Relaxed structures: P63mc InN(11-20) on Cmc21 Sr2Nb2O7(010)

2 cells of InN(11-20) on 3 of Sr2Nb2O7(010), with [0001] along [001]; the film is strained by −0.2% and −3.1% in the plane and +1.8% along its normal. The learned potential PET-MAD placed the film on the substrate, for up to three pairs of terminations. DFT then relaxed up to 6 Å on each side of the interface, with the rest of the substrate held and the rest of the film rigid, and the same atoms of each slab alone.

The interface (52 In, 52 N, 24 Nb, 84 O and 24 Sr atoms), relaxed in r2SCAN+rVV10:
236
Lattice="0 5.7132 0 -11.8827 0 0 0 0 64" pbc="T T F"
O -11.88 1.044 7.755
O -7.919 1.044 7.755
O -3.958 1.044 7.755
O -11.88 3.892 8.133
O -7.919 3.892 8.133
O -3.958 3.892 8.133
Sr -9.9 2.408 8.444
Sr -5.94 2.408 8.444
Sr -1.979 2.408 8.444
Nb -11.878 5.456 9.027
Nb -7.917 5.456 9.027
Nb -3.956 5.456 9.027
O -9.9 5.666 9.409
O -5.94 5.666 9.409
O -1.979 5.666 9.409
O -11.881 1.749 10.436
O -7.92 1.749 10.436
O -3.959 1.749 10.436
O -11.881 4.607 10.98
O -7.92 4.607 10.98
O -3.959 4.607 10.98
Nb -11.871 2.877 11.891
Nb -7.91 2.877 11.891
Nb -3.949 2.877 11.891
Sr -9.897 0.021 12.043
Sr -5.936 0.021 12.043
Sr -1.975 0.021 12.043
O -9.901 2.993 12.125
O -5.94 2.993 12.125
O -1.979 2.993 12.125
O -7.922 1.424 13.232
O -3.961 1.424 13.232
O 0 1.424 13.232
O -7.922 4.28 13.648
O -3.961 4.28 13.648
O 0 4.28 13.648
O -9.902 0.142 14.743
O -5.941 0.142 14.743
O -1.98 0.142 14.743
Sr -9.902 2.875 14.818
Sr -5.941 2.875 14.818
Sr -1.98 2.875 14.818
Nb -7.922 0.006 14.994
Nb -3.961 0.006 14.994
Nb 0 0.006 14.994
O -7.922 1.74 15.912
O -3.961 1.74 15.912
O 0 1.74 15.912
O -7.922 4.558 16.415
O -3.961 4.558 16.415
O 0 4.558 16.415
O -9.902 2.883 17.467
O -5.941 2.883 17.467
O -1.98 2.883 17.467
Nb -7.922 2.689 17.769
Nb -3.961 2.689 17.769
Nb 0 2.689 17.769
O -7.922 1.18 18.781
O -3.961 1.18 18.781
O 0 1.18 18.781
Sr -9.902 5.352 18.937
Sr -5.941 5.352 18.937
Sr -1.98 5.352 18.937
O -7.922 3.9 19.183
O -3.961 3.9 19.183
O 0 3.9 19.183
O -9.902 1.043 21.023
O -5.941 1.043 21.023
O -1.98 1.043 21.023
Sr -7.922 2.495 21.269
Sr -3.961 2.495 21.269
Sr 0 2.495 21.269
O -9.902 4.036 21.425
O -5.941 4.036 21.425
O -1.98 4.036 21.425
Nb -9.902 5.546 22.437
Nb -5.941 5.546 22.437
Nb -1.98 5.546 22.437
O -7.922 0.026 22.739
O -3.961 0.026 22.739
O 0 0.026 22.739
O -9.902 1.701 23.792
O -5.941 1.701 23.792
O -1.98 1.701 23.792
O -9.902 4.597 24.294
O -5.941 4.597 24.294
O -1.98 4.597 24.294
Nb -9.902 2.863 25.212
Nb -5.941 2.863 25.212
Nb -1.98 2.863 25.212
Sr -7.922 0.018 25.389
Sr -3.961 0.018 25.389
Sr 0 0.018 25.389
O -7.922 2.998 25.463
O -3.961 2.998 25.463
O 0 2.998 25.463
O -9.902 1.424 26.558
O -5.941 1.424 26.558
O -1.98 1.424 26.558
O -9.902 4.28 26.974
O -5.941 4.28 26.974
O -1.98 4.28 26.974
O -0.001 0.174 28.034
O -7.923 0.085 28.122
O -3.956 0.184 28.059
Sr -7.928 2.882 28.131
Sr -3.94 2.842 28.175
Sr -0.03 2.896 28.185
Nb -9.918 0.019 28.313
Nb -1.977 0.004 28.31
Nb -5.925 5.704 28.323
O -5.999 1.734 29.245
O -9.902 1.784 29.224
O -1.929 1.659 29.333
O -1.927 4.434 29.625
O -5.804 4.487 29.697
O -10.056 4.601 29.756
O -7.94 3.089 30.821
O -3.967 2.305 30.874
O -0.017 2.857 30.877
Nb -9.906 2.659 31.118
Nb -5.942 2.69 31.087
Nb -2.019 2.704 31.196
Sr -0.045 5.347 31.819
O -9.797 1.058 31.879
O -6.308 1.245 32.117
O -2.335 4.18 32.147
Sr -7.954 5.149 32.233
Sr -4.005 0.261 32.441
O -5.528 3.979 32.386
O -1.77 1.381 32.504
O -10.022 3.89 32.581
N -0.874 4.594 34.513
N -10.794 1.623 34.606
N -4.8 1.579 34.585
In -5.199 3.634 34.637
N -7.12 4.559 34.641
In -0.88 0.97 34.711
In -10.845 3.7 34.667
In -6.724 0.863 34.959
In -1.918 3.878 36.236
N -4.001 4.501 36.257
In -9.929 0.959 36.394
In -3.898 0.955 36.414
N -1.929 1.722 36.401
N -9.936 4.527 36.443
N -7.896 1.699 36.48
In -7.944 3.846 36.474
In -0.993 0.98 38.203
N -10.855 1.677 38.221
N -4.889 1.672 38.189
In -10.921 3.832 38.212
In -4.873 3.833 38.161
N -6.904 4.53 38.229
N -1.074 4.533 38.161
In -6.912 0.968 38.258
In -9.914 0.98 39.999
In -3.973 0.98 39.999
N -7.886 1.677 39.999
N -1.944 1.677 39.999
In -7.9 3.837 39.999
In -1.959 3.837 39.999
N -9.925 4.534 39.999
N -3.984 4.534 39.999
In -6.943 0.98 41.801
In -1.002 0.98 41.801
N -10.856 1.677 41.801
N -4.915 1.677 41.801
In -10.871 3.837 41.801
In -4.929 3.837 41.801
N -6.954 4.534 41.801
N -1.013 4.534 41.801
In -9.914 0.98 43.604
In -3.973 0.98 43.604
N -7.886 1.677 43.603
N -1.944 1.677 43.603
In -7.9 3.837 43.604
In -1.959 3.837 43.604
N -9.925 4.534 43.604
N -3.984 4.534 43.604
In -6.943 0.98 45.406
In -1.002 0.98 45.406
N -10.856 1.677 45.406
N -4.915 1.677 45.406
In -10.871 3.837 45.406
In -4.929 3.837 45.406
N -6.954 4.534 45.406
N -1.013 4.534 45.406
In -9.914 0.98 47.208
In -3.973 0.98 47.208
N -7.886 1.677 47.208
N -1.944 1.677 47.208
In -7.9 3.837 47.209
In -1.959 3.837 47.209
N -9.925 4.534 47.209
N -3.984 4.534 47.209
In -6.943 0.98 49.011
In -1.002 0.98 49.011
N -10.856 1.677 49.011
N -4.915 1.677 49.011
In -10.871 3.837 49.011
In -4.929 3.837 49.011
N -6.954 4.534 49.011
N -1.013 4.534 49.011
In -9.914 0.98 50.813
In -3.973 0.98 50.813
N -7.886 1.677 50.813
N -1.944 1.677 50.813
In -7.9 3.837 50.813
In -1.959 3.837 50.813
N -9.925 4.534 50.813
N -3.984 4.534 50.813
In -6.932 0.97 52.589
In -0.99 0.97 52.589
N -10.846 1.668 52.623
N -4.904 1.668 52.623
In -10.882 3.826 52.589
In -4.94 3.826 52.589
N -6.967 4.524 52.623
N -1.026 4.524 52.623
In -9.887 0.976 54.448
In -3.945 0.976 54.448
N -7.876 1.678 54.408
N -1.935 1.678 54.408
In -7.928 3.833 54.448
In -1.986 3.833 54.448
N -9.939 4.534 54.407
N -3.998 4.534 54.407
In -6.747 0.828 56.005
In -0.806 0.828 56.005
In -11.068 3.686 56.006
In -5.127 3.686 56.006
N -10.801 1.663 56.256
N -4.86 1.663 56.256
N -7.014 4.518 56.257
N -1.073 4.518 56.257

The strained slab of P63mc InN(11-20) alone (52 In and 52 N atoms), relaxed in r2SCAN+rVV10:
104
Lattice="0 5.7132 0 -11.8827 0 0 0 0 35.84" pbc="T T F"
N -10.82 1.623 7.07
N -4.879 1.623 7.07
N -7.024 4.479 7.07
N -1.083 4.48 7.07
In -6.778 0.801 7.295
In -0.836 0.802 7.296
In -11.066 3.659 7.296
In -5.125 3.659 7.296
In -9.906 0.944 8.88
In -3.965 0.944 8.88
N -7.894 1.647 8.915
N -1.952 1.647 8.916
In -7.937 3.801 8.88
In -1.996 3.801 8.88
N -9.95 4.504 8.916
N -4.008 4.504 8.916
In -6.948 0.94 10.728
In -1.006 0.94 10.728
N -10.861 1.639 10.709
N -4.919 1.639 10.709
In -10.895 3.797 10.729
In -4.954 3.797 10.729
N -6.982 4.495 10.709
N -1.041 4.495 10.709
In -9.929 0.95 12.513
In -3.988 0.95 12.513
N -7.901 1.647 12.513
N -1.959 1.647 12.513
In -7.915 3.806 12.513
In -1.974 3.806 12.513
N -9.94 4.504 12.513
N -3.999 4.504 12.513
In -6.959 0.95 14.316
In -1.017 0.95 14.316
N -10.871 1.647 14.315
N -4.93 1.647 14.315
In -10.886 3.806 14.316
In -4.944 3.806 14.316
N -6.97 4.504 14.316
N -1.028 4.504 14.316
In -9.929 0.95 16.118
In -3.988 0.95 16.118
N -7.901 1.647 16.118
N -1.959 1.647 16.118
In -7.915 3.806 16.118
In -1.974 3.806 16.118
N -9.94 4.504 16.118
N -3.999 4.504 16.118
In -6.959 0.95 17.92
In -1.017 0.95 17.92
N -10.871 1.647 17.92
N -4.93 1.647 17.92
In -10.886 3.806 17.92
In -4.944 3.806 17.92
N -6.97 4.504 17.92
N -1.028 4.504 17.92
In -9.929 0.95 19.723
In -3.988 0.95 19.723
N -7.901 1.647 19.722
N -1.959 1.647 19.722
In -7.915 3.806 19.723
In -1.974 3.806 19.723
N -9.94 4.504 19.723
N -3.999 4.504 19.723
In -6.959 0.95 21.525
In -1.017 0.95 21.525
N -10.871 1.647 21.525
N -4.93 1.647 21.525
In -10.886 3.806 21.525
In -4.944 3.806 21.525
N -6.97 4.504 21.525
N -1.028 4.504 21.525
In -9.929 0.95 23.327
In -3.988 0.95 23.327
N -7.901 1.647 23.327
N -1.959 1.647 23.327
In -7.915 3.806 23.327
In -1.974 3.806 23.327
N -9.94 4.504 23.327
N -3.999 4.504 23.327
In -6.947 0.94 25.103
In -1.005 0.94 25.103
N -10.861 1.638 25.137
N -4.919 1.638 25.137
In -10.897 3.796 25.103
In -4.955 3.796 25.103
N -6.983 4.494 25.137
N -1.041 4.494 25.137
N -7.891 1.647 26.922
N -1.95 1.647 26.922
N -9.954 4.504 26.921
N -4.013 4.504 26.921
In -9.902 0.946 26.962
In -3.96 0.946 26.962
In -7.943 3.802 26.962
In -2.002 3.802 26.962
In -6.762 0.797 28.52
In -0.821 0.797 28.52
In -11.083 3.656 28.52
In -5.142 3.656 28.52
N -10.816 1.633 28.77
N -4.875 1.633 28.77
N -7.029 4.488 28.771
N -1.088 4.488 28.771
